Relaxed crystal structures

BiGaSe3 (P21/m), relaxed in r2SCAN+rVV10:
{"group": "P2_1/m", "cell": {"a": 5.847, "b": 4.009, "c": 12.488, "beta": 82.16}, "sites": [["Bi", "2e", 0.2208, 0.25, 0.3831], ["Ga", "2e", 0.5817, 0.25, 0.8998], ["Se", "2e", -0.093, 0.25, 0.7695], ["Se", "2e", 0.6754, 0.25, 0.0882], ["Se", "2e", 0.7595, 0.25, 0.4475]]}

InSbSe3 (P21/m), relaxed in r2SCAN+rVV10:
{"group": "P2_1/m", "cell": {"a": 6.839, "b": 3.99, "c": 9.864, "beta": 90.97}, "sites": [["Sb", "2e", 0.0901, 0.25, 0.347], ["In", "2e", 0.744, 0.25, 0.9847], ["Se", "2e", 0.0874, 0.25, 0.8445], ["Se", "2e", 0.428, 0.25, 0.1606], ["Se", "2e", 0.7493, 0.25, 0.4934]]}

BiGaSe3 (P21/m), relaxed in r2SCAN:
{"group": "P2_1/m", "cell": {"a": 5.935, "b": 4.036, "c": 12.794, "beta": 80.26}, "sites": [["Bi", "2e", 0.2162, 0.25, 0.3825], ["Ga", "2e", 0.5829, 0.25, 0.9], ["Se", "2e", 0.9038, 0.25, 0.7666], ["Se", "2e", 0.671, 0.25, 0.0832], ["Se", "2e", 0.7611, 0.25, 0.4526]]}
